Relaxed point defects in ZnIn2GeN4 (I-42m)

Each is one defect in a periodic cell, named by the atoms that it adds and removes. Nearby atoms may have rearranged, and its site needn't be the most stable one. Unless it was free, the lattice is the bulk crystal's, which may come from another functional.

Mg in place of one In atom (Ge8In15MgN32Zn8, charge -1), relaxed in r2SCAN:
64
Lattice="-9.5486 0 0 0 -9.5486 0 -4.7743 -4.7743 9.395" pbc="T T T"
Zn -9.561 -9.503 0.03
Zn -4.773 -9.543 0.005
Ge -2.365 -7.169 0.016
Ge -7.186 -7.148 0.015
Zn -9.537 -4.812 0.03
Zn -4.776 -4.775 0.004
Ge -7.168 -2.385 0.002
Ge -2.382 -2.385 0.001
N -6.048 -8.274 1.032
N -3.501 -6.043 1.031
N -6.059 -3.503 1.046
N -1.272 -3.502 1.038
N -8.276 -1.266 1.036
N -3.489 -1.267 1.044
N -1.238 -8.216 1.075
N -8.312 -6.102 1.074
In -2.351 -9.511 2.331
Mg -9.55 -7.156 2.341
In -4.775 -7.158 2.34
In -7.198 -4.808 2.332
In -9.548 -2.384 2.347
In -4.774 -2.385 2.342
In -7.197 -9.508 2.356
In -2.351 -4.81 2.356
N -5.892 -10.649 3.64
N -8.492 -8.392 3.611
N -3.656 -8.431 3.649
N -10.605 -5.926 3.614
N -3.655 -3.67 3.641
N -10.664 -10.661 3.655
N -5.891 -5.887 3.65
N -8.431 -3.658 3.654
Ge -9.539 -9.52 4.668
Ge -4.776 -9.54 4.683
Zn -7.208 -7.167 4.666
Zn -11.894 -7.146 4.663
Ge -9.56 -4.794 4.668
Ge -4.775 -4.776 4.684
Zn -7.165 -2.382 4.685
Zn -2.384 -2.386 4.684
N -8.44 -10.652 5.728
N -3.665 -10.656 5.729
N -10.661 -8.436 5.74
N -5.893 -8.429 5.726
N -8.437 -5.879 5.741
N -3.658 -5.888 5.728
N -10.658 -3.664 5.728
N -5.884 -3.659 5.728
In -9.548 -11.934 7.04
In -4.774 -11.933 7.04
In -11.934 -9.547 7.042
In -7.162 -9.547 7.04
In -9.549 -7.16 7.041
In -4.775 -7.16 7.041
In -11.935 -4.771 7.04
In -7.161 -4.77 7.043
N -13.044 -13.047 8.34
N -6.051 -10.822 8.341
N -8.27 -13.045 8.352
N -10.827 -10.825 8.351
N -13.052 -8.278 8.354
N -8.273 -8.271 8.352
N -10.823 -6.05 8.353
N -6.042 -6.042 8.355

Mg in place of one In atom (Ge8In15MgN32Zn8, charge +1), loosely relaxed in r2SCAN:
64
Lattice="-9.5486 0 0 0 -9.5486 0 -4.7743 -4.7743 9.395" pbc="T T T"
Zn -4.812 -9.546 0.019
Ge -7.187 -7.119 0.01
Zn -9.526 -4.729 0.026
Ge -2.382 -2.357 0.005
Zn -9.393 -0.088 0.094
N -6.061 -8.247 1.033
N -8.29 -6.017 1.032
N -5.991 -3.525 1.041
N -1.28 -3.477 1.032
N -3.495 -1.221 1.033
N -3.527 -5.983 1.084
N -8.175 -1.406 1.056
N -10.01 -8.803 1.841
In -7.193 -9.54 2.301
Mg -9.535 -6.906 2.316
In -7.176 -4.754 2.324
In -4.785 -2.346 2.347
In -2.35 -9.607 2.413
In -4.786 -7.174 2.357
In -2.359 -4.717 2.394
In -9.556 -2.373 2.364
N -9.071 -8.756 3.008
N -5.918 -10.606 3.648
N -3.645 -8.426 3.647
N -10.631 -5.871 3.634
N -5.858 -5.839 3.622
N -8.423 -3.654 3.666
N -3.696 -3.641 3.654
N -10.812 -10.884 3.758
Ge -9.724 -9.645 4.602
Zn -7.166 -11.923 4.675
Ge -4.776 -9.523 4.682
Zn -11.907 -7.122 4.655
Ge -9.549 -4.772 4.68
Ge -4.772 -4.741 4.703
Zn -2.482 -2.478 4.781
Zn -6.949 -6.9 4.87
N -8.456 -10.599 5.655
N -10.675 -8.438 5.691
N -5.891 -8.371 5.706
N -8.414 -5.887 5.74
N -3.664 -5.87 5.732
N -5.906 -3.641 5.743
N -3.724 -10.647 5.765
N -10.652 -3.713 5.782
In -9.583 -11.898 6.973
In -11.943 -9.552 7.015
In -7.194 -9.478 6.966
In -9.557 -7.177 7.006
In -4.785 -11.949 7.069
In -4.745 -7.125 7.083
In -11.943 -4.79 7.081
In -7.148 -4.746 7.081
N -10.809 -10.814 8.335
N -6.062 -10.763 8.333
N -13.03 -8.287 8.33
N -8.259 -8.251 8.338
N -10.796 -6.071 8.344
N -13.06 -13.048 8.378
N -8.288 -13.012 8.371
N -6.017 -5.987 8.404
Ge -7.351 -11.692 9.247
Zn -9.572 -9.502 9.361
Ge -11.88 -7.217 9.38

Mg in place of one In atom (Ge8In15MgN32Zn8, atomic moments summing to 0.7 μB), loosely relaxed in r2SCAN:
64
Lattice="-9.5486 0 0 0 -9.5486 0 -4.7743 -4.7743 9.395" pbc="T T T"
Ge -7.189 -7.117 0.008
Ge -2.43 -7.101 0.029
Zn -0.001 -4.755 0.003
Ge -2.384 -2.35 0.001
Zn -9.4 -0.068 0.096
N -6.059 -8.247 1.027
N -8.289 -6.015 1.035
N -3.545 -5.973 1.044
N -5.994 -3.517 1.034
N -1.282 -3.473 1.029
N -3.491 -1.212 1.032
N -8.179 -1.398 1.054
N -9.948 -8.812 1.888
In -7.17 -9.544 2.298
In -4.773 -7.146 2.331
Mg -9.548 -6.907 2.304
In -7.177 -4.746 2.321
In -4.771 -2.347 2.338
In -2.34 -9.547 2.376
In -2.384 -4.741 2.359
In -9.571 -2.365 2.36
N -9.019 -8.755 3.056
N -5.91 -10.617 3.646
N -3.66 -8.416 3.643
N -10.638 -5.866 3.625
N -5.867 -5.838 3.623
N -3.692 -3.645 3.649
N -10.826 -10.857 3.744
N -8.432 -3.646 3.659
Ge -9.717 -9.652 4.617
Zn -7.169 -11.922 4.678
Ge -4.781 -9.52 4.681
Zn -2.363 -7.121 4.652
Ge -9.561 -4.764 4.676
Ge -4.775 -4.739 4.699
Zn -2.48 -2.469 4.774
Zn -6.964 -6.914 4.861
N -8.457 -10.604 5.662
N -10.68 -8.438 5.691
N -5.913 -8.384 5.71
N -8.42 -5.881 5.728
N -3.67 -5.87 5.732
N -5.905 -3.643 5.74
N -3.731 -10.648 5.76
N -10.658 -3.696 5.775
In -9.56 -11.901 7.007
In -11.952 -9.553 7.014
In -7.191 -9.522 7.014
In -9.556 -7.173 7.001
In -4.81 -11.933 7.084
In -4.76 -7.13 7.076
In -11.944 -4.779 7.073
In -7.166 -4.729 7.087
N -8.304 -13.006 8.349
N -10.827 -10.807 8.33
N -6.081 -10.78 8.349
N -13.04 -8.285 8.329
N -8.262 -8.232 8.332
N -10.804 -6.068 8.336
N -13.061 -13.043 8.372
N -6.016 -5.981 8.4
Zn -9.566 -14.303 9.377
Zn -9.553 -9.519 9.362
Ge -11.887 -7.214 9.376

Ga in place of one Ge atom (GaGe7In16N32Zn8, charge +1), loosely relaxed in r2SCAN:
64
Lattice="-9.5486 0 0 0 -9.5486 0 -4.7743 -4.7743 9.395" pbc="T T T"
Zn -9.546 -9.547 0.007
Zn -4.774 -9.541 0.044
Ge -7.167 -7.164 0.026
Zn -9.551 -4.772 0.043
Zn -4.772 -4.773 0.011
Ge -2.38 -2.378 0.026
N -1.307 -8.24 0.951
N -3.512 -6.034 1.044
N -6.036 -3.51 1.043
N -8.24 -1.307 0.953
N -6.065 -8.271 1.085
N -8.274 -6.058 1.077
N -1.272 -3.48 1.083
N -3.486 -1.269 1.076
In -7.183 -9.607 2.304
In -2.365 -9.489 2.301
In -9.605 -7.181 2.299
In -9.489 -2.362 2.306
In -4.784 -2.38 2.348
In -4.762 -7.163 2.353
In -7.165 -4.761 2.351
In -2.381 -4.784 2.351
N -10.093 -10.088 3.243
N -9.011 -9.007 3.236
N -5.863 -5.862 3.647
N -3.683 -3.683 3.644
N -5.901 -10.656 3.661
N -3.64 -8.439 3.661
N -10.653 -5.905 3.661
N -8.438 -3.643 3.661
Zn -7.167 -11.926 4.728
Ge -4.772 -9.546 4.671
Zn -11.924 -7.168 4.729
Ge -9.547 -4.773 4.672
Ge -4.774 -4.77 4.726
Zn -6.942 -6.941 4.912
Zn -2.604 -2.602 4.907
Ga -9.545 -9.541 5.009
N -3.656 -10.669 5.728
N -5.886 -8.424 5.726
N -8.424 -5.887 5.73
N -10.67 -3.659 5.724
N -8.362 -10.729 5.849
N -3.66 -5.885 5.754
N -5.886 -3.658 5.756
N -10.728 -8.361 5.858
In -9.564 -11.952 7.084
In -4.799 -11.93 7.09
In -11.952 -9.563 7.091
In -7.139 -9.531 7.088
In -4.746 -7.162 7.088
In -9.529 -7.138 7.096
In -11.933 -4.797 7.087
In -7.161 -4.745 7.091
N -8.303 -13.058 8.377
N -13.039 -13.041 8.36
N -10.828 -10.833 8.384
N -6.035 -10.793 8.379
N -13.063 -8.306 8.378
N -8.261 -8.266 8.386
N -6.05 -6.054 8.36
N -10.79 -6.028 8.38
Ge -7.188 -11.907 9.374
Ge -11.91 -7.185 9.372

Ga in place of one Ge atom (GaGe7In16N32Zn8, charge +3, atomic moments summing to 1.4 μB), relaxed in r2SCAN:
64
Lattice="-9.5486 0 0 0 -9.5486 0 -4.7743 -4.7743 9.395" pbc="T T T"
Zn -4.776 -9.545 0.022
Ge -7.16 -7.158 0.009
Zn -9.549 -4.77 0.022
Zn -4.772 -4.774 0.012
Ge -2.386 -2.385 0.009
N -1.291 -8.253 0.97
N -3.505 -6.04 1.044
N -6.041 -3.504 1.043
N -8.256 -1.289 0.974
N -6.05 -8.249 1.076
N -8.252 -6.043 1.069
N -1.295 -3.495 1.076
N -3.501 -1.292 1.068
In -7.072 -9.645 2.238
In -2.474 -9.45 2.233
In -9.643 -7.071 2.232
In -9.448 -2.472 2.24
In -4.762 -7.14 2.362
In -7.139 -4.762 2.36
In -2.405 -4.783 2.361
In -4.782 -2.405 2.359
N -10.013 -10.002 3.194
N -9.091 -9.081 3.194
N -5.906 -10.655 3.672
N -3.635 -8.442 3.671
N -10.651 -5.91 3.671
N -5.862 -5.863 3.659
N -3.685 -3.685 3.657
N -8.438 -3.638 3.673
Zn -7.143 -11.948 4.732
Ge -4.772 -9.547 4.689
Zn -11.947 -7.146 4.727
Ge -9.546 -4.773 4.689
Ge -4.775 -4.771 4.737
Zn -6.928 -6.926 4.935
Zn -2.622 -2.619 4.931
Ga -9.546 -9.545 5.167
N -3.652 -10.667 5.731
N -5.89 -8.427 5.729
N -8.427 -5.892 5.732
N -10.668 -3.654 5.726
N -8.348 -10.744 5.838
N -10.745 -8.348 5.842
N -3.659 -5.885 5.759
N -5.885 -3.66 5.764
In -9.562 -11.975 7.105
In -4.795 -11.937 7.091
In -11.974 -9.562 7.111
In -7.119 -9.531 7.107
In -4.751 -7.153 7.087
In -9.53 -7.121 7.112
In -11.94 -4.793 7.086
In -7.155 -4.75 7.091
N -8.292 -13.069 8.387
N -13.039 -13.041 8.368
N -10.821 -10.825 8.375
N -6.026 -10.802 8.388
N -13.069 -8.29 8.387
N -8.269 -8.273 8.377
N -6.05 -6.054 8.369
N -10.805 -6.024 8.386
Ge -7.188 -11.907 9.371
Ge -11.91 -7.185 9.372
Zn -4.773 -4.771 9.373

Ga in place of one Ge atom (GaGe7In16N32Zn8, charge +2, atomic moments summing to 0.7 μB), loosely relaxed in r2SCAN:
64
Lattice="-9.5486 0 0 0 -9.5486 0 -4.7743 -4.7743 9.395" pbc="T T T"
Zn -4.773 -9.54 0.044
Ge -7.167 -7.165 0.03
Zn -9.552 -4.772 0.044
Zn -4.773 -4.774 0.019
Ge -2.379 -2.378 0.03
N -1.302 -8.242 0.967
N -3.509 -6.036 1.049
N -6.036 -3.509 1.05
N -8.243 -1.302 0.965
N -6.061 -8.267 1.091
N -8.271 -6.059 1.087
N -1.277 -3.483 1.091
N -3.484 -1.273 1.087
In -7.13 -9.633 2.295
In -2.419 -9.456 2.296
In -9.637 -7.126 2.295
In -9.46 -2.414 2.296
In -4.766 -7.149 2.36
In -7.153 -4.766 2.359
In -2.394 -4.779 2.358
In -4.778 -2.391 2.357
N -10.04 -10.038 3.166
N -9.054 -9.053 3.166
N -5.892 -10.663 3.676
N -3.648 -8.427 3.68
N -10.664 -5.895 3.679
N -5.862 -5.861 3.66
N -8.429 -3.651 3.678
N -3.686 -3.686 3.656
Zn -7.149 -11.942 4.732
Ge -4.772 -9.546 4.689
Zn -11.949 -7.142 4.74
Ge -9.547 -4.772 4.69
Ge -4.776 -4.769 4.739
Zn -6.929 -6.93 4.932
Zn -2.618 -2.619 4.926
Ga -9.553 -9.539 5.063
N -3.649 -10.668 5.735
N -5.892 -8.428 5.736
N -8.426 -5.895 5.737
N -10.667 -3.652 5.734
N -8.366 -10.725 5.824
N -10.735 -8.357 5.833
N -3.665 -5.879 5.772
N -5.885 -3.658 5.769
In -9.563 -11.955 7.099
In -4.795 -11.933 7.098
In -11.957 -9.565 7.106
In -7.138 -9.53 7.101
In -4.75 -7.16 7.098
In -9.528 -7.135 7.108
In -11.932 -4.794 7.098
In -7.16 -4.748 7.098
N -8.299 -13.058 8.383
N -13.04 -13.042 8.371
N -10.827 -10.83 8.389
N -6.035 -10.794 8.383
N -13.061 -8.302 8.385
N -8.264 -8.268 8.392
N -6.051 -6.053 8.371
N -10.792 -6.032 8.386
Zn -4.773 -14.321 9.393
Ge -7.188 -11.906 9.378
Ge -11.907 -7.187 9.378

Ga in place of one Ge atom (GaGe15In32N64Zn16, charge -1), relaxed in r2SCAN:
128
Lattice="0 -9.5486 -9.395 -9.5486 0 -9.395 9.5486 0 -9.395" pbc="T T T"
In 2.378 -9.535 -25.827
In 0.013 -7.17 -25.827
N 1.156 -8.392 -24.549
Zn -2.38 -7.168 -23.471
N -1.154 -8.394 -22.427
N 3.671 -8.437 -22.442
N 1.113 -5.879 -22.443
In -2.378 -9.536 -21.149
In -4.767 -7.163 -21.139
In -0.012 -7.171 -21.149
In 4.773 -7.163 -21.139
In -2.385 -4.781 -21.139
In 2.386 -4.776 -21.139
In 0 -2.389 -21.137
N -3.506 -8.275 -19.82
N 1.276 -8.272 -19.831
N 6.048 -8.274 -19.83
N -1.274 -6.043 -19.821
N 3.502 -6.047 -19.829
N 1.275 -3.501 -19.83
Ge -2.389 -7.159 -18.79
Ge 2.386 -7.163 -18.794
Zn -4.774 -4.775 -18.788
Zn -0.001 -4.775 -18.788
Zn 4.775 -4.775 -18.787
Zn 0 0 -18.779
N -6.043 -8.274 -17.761
N 3.5 -8.273 -17.75
N 1.277 -6.049 -17.75
N 6.049 -6.048 -17.751
N -1.274 -3.505 -17.761
N 3.501 -3.501 -17.751
N -1.274 -8.275 -17.749
N 8.271 -8.272 -17.749
N -3.5 -6.047 -17.744
N 1.278 -1.278 -17.749
In -4.781 -7.163 -16.442
In -0.001 -7.16 -16.444
In 4.776 -7.163 -16.441
In -7.163 -4.781 -16.442
In -2.385 -4.767 -16.442
In 2.386 -4.772 -16.441
In -4.767 -2.385 -16.443
In -0.013 -2.377 -16.432
In -2.378 -0.013 -16.432
N -1.157 -1.156 -15.153
N -3.659 -8.433 -15.134
N 1.113 -8.435 -15.134
N 5.879 -8.436 -15.139
N -5.884 -5.884 -15.131
N -1.115 -5.89 -15.134
N 3.661 -5.887 -15.134
N 8.436 -5.88 -15.138
N -3.664 -3.664 -15.131
N 1.112 -3.668 -15.138
N 5.887 -3.661 -15.135
N 3.668 -1.112 -15.138
Zn -7.168 -7.168 -14.104
Zn -2.389 -7.16 -14.091
Zn 2.389 -7.16 -14.089
Ge -4.774 -4.774 -14.095
Ge 0 -4.773 -14.094
Ge 4.774 -4.774 -14.092
Zn -7.16 -2.389 -14.092
Zn -2.381 -2.381 -14.105
Zn 2.38 -2.381 -14.077
Zn 7.16 -2.389 -14.089
Ga 0 0.001 -14.095
N -1.112 -8.436 -13.051
N 3.661 -8.435 -13.052
N -3.662 -5.886 -13.051
N 1.113 -5.889 -13.052
N 5.884 -5.884 -13.054
N -5.886 -3.662 -13.05
N 3.665 -3.664 -13.054
N 8.436 -3.66 -13.052
N 5.889 -1.113 -13.052
N -1.111 -3.67 -13.047
N 1.154 -1.154 -13.032
N -3.67 -1.112 -13.047
In 0.013 -2.377 -11.754
In 2.378 -0.012 -11.754
In 0.001 -7.16 -11.741
In -2.385 -4.772 -11.744
In 2.385 -4.767 -11.744
In -4.772 -2.385 -11.744
In 4.768 -2.385 -11.743
In -7.16 0.001 -11.742
In 7.16 -0.001 -11.742
N 1.273 -8.276 -10.436
N -1.276 -6.048 -10.435
N 3.502 -6.046 -10.443
N -3.502 -3.502 -10.434
N 1.273 -3.505 -10.425
N 6.047 -3.502 -10.442
N -6.048 -1.275 -10.435
N -1.277 -1.276 -10.437
N 3.505 -1.273 -10.426
N 8.275 -1.273 -10.437
Ge -2.385 -7.163 -9.394
Ge 2.39 -7.159 -9.399
Zn 0.001 -4.774 -9.393
Ge -7.163 -2.385 -9.394
Ge -2.385 -2.386 -9.399
Ge 2.39 -2.39 -9.395
Ge 7.159 -2.39 -9.399
Zn -4.774 0.001 -9.393
Zn 0 -0.001 -9.402
Zn 4.774 -0.002 -9.393
N 1.275 -6.043 -8.366
N -1.276 -3.5 -8.355
N -3.499 -1.276 -8.355
N 1.275 -1.274 -8.354
N 6.044 -1.275 -8.366
N 3.502 -3.502 -8.349
In -2.385 -4.776 -7.045
In -4.776 -2.385 -7.046
In 0 -2.388 -7.049
In -2.389 0.001 -7.049
In 2.389 0 -7.049
N 1.114 -3.659 -5.74
N -1.113 -1.113 -5.739
N 3.659 -1.115 -5.739
Ge 0 -4.776 -4.699
Ge -4.776 0 -4.699
Ge 0 0 -4.699
Ge 4.776 0 -4.7
N 1.113 -1.113 -3.657

Li in place of one Zn atom (Ge8In16LiN32Zn7, charge +1), loosely relaxed in r2SCAN:
64
Lattice="-9.5486 0 0 0 -9.5486 0 -4.7743 -4.7743 9.395" pbc="T T T"
Zn -4.84 -9.548 0.004
Zn -4.683 -4.77 0
Zn -0.07 -4.774 0.004
Ge -7.115 -2.419 0.044
Ge -2.466 -2.239 0.163
N -1.442 -8.919 0.47
N -6.048 -8.23 1.05
N -3.378 -6.173 1.025
N -8.316 -6.058 0.999
N -5.998 -3.586 1.037
N -1.294 -3.426 1.048
N -8.141 -1.338 1.117
N -3.681 -1.269 1.172
In -9.474 -7.195 2.33
In -4.755 -7.153 2.341
In -7.174 -4.798 2.341
In -2.37 -4.779 2.316
In -9.51 -2.353 2.343
In -2.425 -9.581 2.357
In -7.109 -9.548 2.355
In -4.868 -2.432 2.45
N -8.43 -8.451 3.645
N -10.65 -5.936 3.603
N -5.886 -5.905 3.649
N -10.659 -10.653 3.654
N -5.894 -10.624 3.741
N -3.634 -8.405 3.665
N -8.418 -3.667 3.65
N -3.658 -3.707 3.652
Zn -7.177 -11.922 4.729
Ge -9.562 -9.536 4.7
Ge -4.743 -9.522 4.73
Zn -11.926 -7.154 4.71
Zn -7.143 -7.164 4.698
Ge -9.525 -4.792 4.663
Ge -4.789 -4.786 4.698
Zn -2.402 -2.394 4.67
N -8.437 -10.62 5.749
N -3.64 -10.649 5.747
N -10.66 -8.418 5.746
N -8.421 -5.913 5.723
N -10.674 -3.692 5.658
N -5.885 -3.665 5.738
N -5.863 -8.379 5.8
N -3.667 -5.871 5.766
In -4.732 -11.969 7.049
In -9.645 -11.889 6.955
In -11.881 -4.773 7.043
In -7.212 -4.735 7.023
In -11.948 -9.518 7.061
In -7.139 -9.543 7.074
In -9.531 -7.166 7.051
In -4.713 -7.112 7.095
N -8.456 -13.059 8.227
N -12.915 -12.983 8.282
N -6.062 -10.897 8.344
N -10.818 -6.09 8.35
N -10.771 -10.735 8.366
N -13.087 -8.263 8.404
N -8.159 -8.156 8.366
N -6.228 -5.42 8.898
Ge -7.233 -12.086 9.226
Ge -11.89 -11.9 9.355
Li -13.924 -4.773 9.391

Li in place of one Zn atom (Ge16In32LiN64Zn15, charge -1), relaxed in r2SCAN:
128
Lattice="0 -9.5486 -9.395 -9.5486 0 -9.395 9.5486 0 -9.395" pbc="T T T"
N 1.113 -8.433 -24.54
Ge -0.001 -9.547 -23.506
Zn 2.381 -7.167 -23.495
N -1.111 -8.437 -22.454
N 3.66 -8.435 -22.451
N 1.113 -5.889 -22.451
In -7.174 -9.542 -21.105
In -2.387 -9.546 -21.144
In -0.002 -7.161 -21.144
In -0.006 -2.374 -21.105
N -3.498 -8.274 -19.832
N 1.272 -8.276 -19.833
N 6.037 -8.264 -19.825
N -1.275 -6.05 -19.833
N 3.495 -6.052 -19.837
N 1.283 -3.51 -19.825
Ge -2.387 -7.161 -18.79
Ge 2.386 -7.162 -18.792
Ge 7.154 -7.154 -18.774
Zn -4.774 -4.774 -18.775
Zn -0.001 -4.773 -18.786
Ge 2.395 -2.394 -18.773
N -6.039 -8.262 -17.753
N 6.028 -6.026 -17.753
N -1.286 -3.509 -17.753
N 3.523 -3.522 -17.753
N -1.274 -8.274 -17.746
N 3.496 -8.274 -17.746
N 8.242 -8.242 -17.743
N -3.494 -6.053 -17.741
N 1.275 -6.052 -17.746
N 1.309 -1.308 -17.74
In 7.174 -9.543 -16.475
In 0.004 -2.373 -16.475
In 2.387 -9.546 -16.435
In -4.776 -7.164 -16.437
In 0.001 -7.161 -16.435
In 4.778 -7.158 -16.441
In -2.384 -4.772 -16.437
In 2.389 -4.769 -16.44
In 7.16 -4.777 -16.44
In 4.77 -2.388 -16.44
N -3.658 -8.433 -15.128
N 1.112 -8.436 -15.126
N 5.887 -8.443 -15.141
N -5.888 -5.886 -15.13
N -1.115 -5.89 -15.127
N 3.657 -5.89 -15.128
N 8.444 -5.887 -15.141
N -3.662 -3.66 -15.13
N 1.103 -3.66 -15.141
N 5.891 -3.656 -15.128
N -1.115 -1.113 -15.145
N 3.661 -1.104 -15.14
Ge 0.001 -9.547 -14.076
Ge 4.775 -9.545 -14.094
Zn -2.382 -7.167 -14.077
Zn 2.385 -7.164 -14.073
Zn 7.165 -7.165 -14.107
Ge -4.775 -4.773 -14.093
Ge 0.003 -4.773 -14.094
Ge 4.774 -4.773 -14.094
Zn -7.167 -2.381 -14.077
Zn -2.382 -2.381 -14.1
Zn 2.383 -2.383 -14.107
Zn 7.165 -2.384 -14.073
N -3.663 -5.885 -13.052
N 5.89 -5.89 -13.059
N -5.886 -3.662 -13.051
N -1.113 -3.658 -13.056
N 3.658 -3.657 -13.059
N -3.659 -1.113 -13.056
N 1.11 -1.109 -13.059
N -1.113 -8.435 -13.038
N 3.664 -8.444 -13.045
N 1.104 -5.885 -13.045
N 8.445 -3.662 -13.045
N 5.886 -1.104 -13.045
In -4.774 -7.164 -11.746
In 0.005 -7.171 -11.711
In 4.772 -7.158 -11.745
In -7.166 -4.773 -11.745
In -2.384 -4.774 -11.746
In 2.389 -4.776 -11.745
In 7.159 -4.771 -11.745
In -4.776 -2.382 -11.745
In 0.001 -2.385 -11.75
In 4.777 -2.389 -11.745
In 2.386 0 -11.75
In 7.172 -0.004 -11.712
N 1.307 -8.238 -10.443
N -1.284 -6.036 -10.431
N 3.524 -6.023 -10.433
N -3.496 -3.495 -10.442
N 1.273 -3.496 -10.438
N 6.024 -3.524 -10.433
N -6.039 -1.282 -10.43
N -1.273 -1.271 -10.438
N 3.497 -1.273 -10.439
N 8.238 -1.307 -10.444
Li -0.008 -9.54 -9.398
Ge 2.396 -7.151 -9.413
Zn -4.774 -4.774 -9.403
Zn 0 -4.774 -9.391
Ge -2.386 -2.385 -9.397
Ge 2.387 -2.386 -9.395
Ge 7.152 -2.396 -9.413
Zn -4.776 0.001 -9.39
Zn 0 0.001 -9.391
Zn 4.775 0 -9.392
N 1.286 -6.037 -8.359
N -1.274 -3.495 -8.351
N -3.496 -1.274 -8.351
N 1.274 -1.273 -8.351
N 6.038 -1.285 -8.359
N 3.495 -3.494 -8.346
In -0.005 -7.173 -7.08
In -7.174 -0.004 -7.079
In 2.384 -4.774 -7.042
In -0.001 -2.385 -7.04
In 4.775 -2.383 -7.042
In -2.386 0 -7.039
N 1.114 -3.657 -5.732
N -1.111 -1.11 -5.73
N 3.658 -1.114 -5.732
Ge -0.003 -4.774 -4.699
Ge -4.775 -0.003 -4.699
N 1.113 -1.112 -3.643

Ca in place of one In atom (CaGe8In15N32Zn8, charge -1), loosely relaxed in r2SCAN:
64
Lattice="-9.5486 0 0 0 -9.5486 0 -4.7743 -4.7743 9.395" pbc="T T T"
N -1.341 -8.343 0.946
N -8.209 -5.975 0.946
N -6.047 -8.27 1.033
N -3.502 -6.048 1.032
N -6.042 -3.485 1.033
N -1.277 -3.501 1.034
N -8.272 -1.266 1.034
N -3.508 -1.284 1.031
In -2.383 -9.546 2.327
Ca -9.549 -7.159 2.337
In -4.774 -7.159 2.346
In -7.167 -4.773 2.328
In -9.549 -2.384 2.342
In -4.774 -2.385 2.342
In -7.161 -9.541 2.361
In -2.387 -4.778 2.36
N -10.66 -10.66 3.655
N -5.874 -10.668 3.655
N -8.365 -8.496 3.739
N -3.655 -8.436 3.653
N -5.892 -5.884 3.654
N -10.728 -5.823 3.739
N -8.436 -3.657 3.654
N -3.674 -3.653 3.654
Zn -2.391 -11.928 4.692
Ge -9.519 -9.562 4.705
Ge -4.768 -9.549 4.693
Zn -7.171 -7.167 4.704
Zn -11.93 -7.148 4.702
Ge -9.579 -4.751 4.706
Ge -4.782 -4.768 4.694
Zn -7.159 -2.388 4.694
N -3.66 -10.659 5.742
N -10.655 -8.444 5.735
N -5.872 -8.442 5.744
N -8.442 -5.87 5.734
N -3.678 -5.877 5.746
N -5.889 -3.657 5.741
N -8.422 -10.689 5.753
N -10.678 -3.626 5.751
In -9.549 -11.935 7.039
In -7.159 -9.553 7.038
In -11.929 -9.543 7.043
In -9.547 -7.157 7.031
In -4.774 -7.16 7.04
In -11.938 -4.764 7.038
In -7.166 -4.775 7.045
In -4.775 -11.933 7.051
N -8.308 -13.063 8.327
N -13.035 -13.039 8.348
N -10.789 -10.806 8.327
N -6.061 -10.829 8.348
N -13.04 -8.256 8.337
N -8.275 -8.276 8.34
N -6.054 -6.064 8.337
N -10.82 -6.044 8.34
Ge -7.184 -11.964 9.374
Ge -11.914 -11.902 9.373
Zn -14.314 -9.547 9.385
Zn -9.544 -9.543 9.392
Ge -11.934 -7.15 9.386
Ge -7.166 -7.165 9.386
Zn -9.554 -4.774 9.391
Zn -4.785 -4.769 9.384

Ca in place of one In atom (CaGe8In15N32Zn8, charge +1, atomic moments summing to 1.3 μB), loosely relaxed in r2SCAN:
64
Lattice="-9.5486 0 0 0 -9.5486 0 -4.7743 -4.7743 9.395" pbc="T T T"
Ge -2.37 -2.349 0.011
Zn -9.33 -0.12 0.043
N -8.17 -5.916 0.912
N -6.017 -8.223 1.017
N -5.979 -3.522 1.037
N -1.268 -3.474 1.042
N -3.491 -1.221 1.037
N -3.534 -5.96 1.073
N -8.147 -1.414 1.072
Ca -9.899 -6.87 1.884
N -9.898 -9.08 1.957
In -7.102 -9.542 2.264
In -7.168 -4.749 2.336
In -4.794 -2.343 2.34
In -4.768 -7.133 2.363
In -2.425 -4.662 2.408
In -9.547 -2.386 2.385
In -2.404 -9.634 2.462
N -9.056 -8.923 2.987
N -5.866 -5.835 3.643
N -5.906 -10.605 3.659
N -3.659 -8.41 3.671
N -10.712 -5.816 3.694
N -8.422 -3.661 3.682
N -3.732 -3.607 3.679
N -10.826 -10.902 3.791
Zn -7.158 -11.924 4.678
Ge -9.738 -9.681 4.67
Ge -4.786 -9.52 4.709
Zn -2.386 -7.097 4.687
Ge -9.57 -4.766 4.695
Ge -4.791 -4.724 4.721
Zn -2.506 -2.48 4.823
Zn -6.956 -6.902 4.886
N -8.424 -10.593 5.658
N -10.676 -8.425 5.69
N -5.91 -8.377 5.725
N -8.422 -5.888 5.736
N -3.684 -5.847 5.749
N -3.739 -10.639 5.792
N -10.668 -3.696 5.79
N -5.914 -3.628 5.764
In -9.558 -11.898 6.949
In -11.943 -9.542 7.019
In -7.177 -9.51 7.024
In -9.545 -7.176 7.012
In -4.805 -11.939 7.106
In -4.762 -7.11 7.07
In -11.934 -4.786 7.083
In -7.162 -4.743 7.084
N -8.343 -13.021 8.308
N -10.76 -10.787 8.285
N -13.017 -8.242 8.298
N -8.243 -8.229 8.342
N -10.787 -6.067 8.343
N -13.036 -13.032 8.395
N -6.076 -10.787 8.392
N -6.007 -5.971 8.417
Ge -7.33 -11.848 9.333
Zn -14.279 -9.441 9.349
Ge -11.883 -11.86 9.36
Zn -9.541 -9.502 9.361
Ge -11.859 -7.219 9.376
Zn -9.558 -4.764 9.375
